Relaxed crystal structures

NbS2Br2 (P-1), relaxed in r2SCAN+rVV10:
{"group": "P-1", "cell": {"a": 6.562, "b": 6.569, "c": 7.265, "alpha": 89.91, "beta": 67.38, "gamma": 60.47}, "sites": [["Nb", "2i", 0.1269, 0.1244, 0.499], ["S", "2i", 0.1466, 0.9405, 0.1879], ["S", "2i", 0.2008, 0.7604, 0.6344], ["Br", "2i", 0.2446, 0.4178, 0.2647], ["Br", "2i", 0.348, 0.1793, 0.7353]]}

NbSe2I2 (P-1), relaxed in r2SCAN+rVV10:
{"group": "P-1", "cell": {"a": 7.012, "b": 7.03, "c": 7.809, "alpha": 89.46, "beta": 66.75, "gamma": 61.52}, "sites": [["Nb", "2i", 0.1227, 0.1194, 0.4986], ["Se", "2i", 0.1599, 0.9325, 0.1863], ["Se", "2i", 0.2052, 0.7561, 0.626], ["I", "2i", 0.249, 0.419, 0.2644], ["I", "2i", 0.3441, 0.1788, 0.7357]]}

NbSe2Cl2 (P-1), relaxed in r2SCAN+rVV10:
{"group": "P-1", "cell": {"a": 6.539, "b": 6.541, "c": 7.295, "alpha": 87.84, "beta": 66.93, "gamma": 58.05}, "sites": [["Nb", "2i", 0.1293, 0.128, 0.5001], ["Se", "2i", 0.1886, 0.9164, 0.1671], ["Se", "2i", 0.2222, 0.7316, 0.6454], ["Cl", "2i", 0.2239, 0.4229, 0.2825], ["Cl", "2i", 0.3534, 0.1594, 0.7164]]}

NbTe2I2 (P-1), relaxed in r2SCAN+rVV10:
{"group": "P-1", "cell": {"a": 7.316, "b": 7.323, "c": 7.968, "alpha": 89.19, "beta": 68.37, "gamma": 59.78}, "sites": [["Nb", "2i", 0.123, 0.1205, 0.4994], ["Te", "2i", 0.1818, 0.9088, 0.1694], ["Te", "2i", 0.2279, 0.7354, 0.6306], ["I", "2i", 0.2245, 0.4189, 0.2724], ["I", "2i", 0.3533, 0.1653, 0.7268]]}

CuNbI2Cl6 (Cm), relaxed in r2SCAN+rVV10:
{"group": "Cm", "cell": {"a": 11.909, "b": 7.317, "c": 6.74, "beta": 107.69}, "sites": [["Nb", "2a", 0, 0, 0], ["Cu", "2a", 0.6813, 0, 0.0912], ["Cl", "2a", 0.8837, 0, 0.249], ["Cl", "4b", 0.1315, 0.2263, 0.222], ["Cl", "2a", 0.1082, 0, 0.7703], ["Cl", "4b", 0.8811, 0.2375, 0.8354], ["I", "2a", 0.4061, 0, 0.4099], ["I", "2a", 0.6247, 0, 0.6888]]}

NbVS4Cl4 (C2), relaxed in r2SCAN+rVV10:
{"group": "C2", "cell": {"a": 6.193, "b": 10.933, "c": 6.648, "beta": 111.74}, "sites": [["Nb", "2a", 0, 0.133, 0], ["V", "2a", 0, 0.8753, 0], ["S", "4c", 0.1476, 0.9976, 0.3206], ["S", "4c", 0.3404, 0.997, 0.1372], ["Cl", "4c", 0.2797, 0.2957, 0.2287], ["Cl", "4c", 0.2716, 0.7111, 0.2268]]}

LiPt2NbS6 (P3m1), relaxed in r2SCAN+rVV10:
{"group": "P3m1", "cell": {"a": 3.472, "c": 17.359}, "sites": [["Nb", "1a", 0, 0, 0], ["S", "1b", "1/3", "2/3", 0.0904], ["S", "1b", "1/3", "2/3", 0.9148], ["Li", "1a", 0, 0, 0.1775], ["S", "1c", "2/3", "1/3", 0.28], ["Pt", "1a", 0, 0, 0.3575], ["S", "1b", "1/3", "2/3", 0.4309], ["S", "1c", "2/3", "1/3", 0.5955], ["Pt", "1b", "1/3", "2/3", 0.6689], ["S", "1a", 0, 0, 0.7424]]}
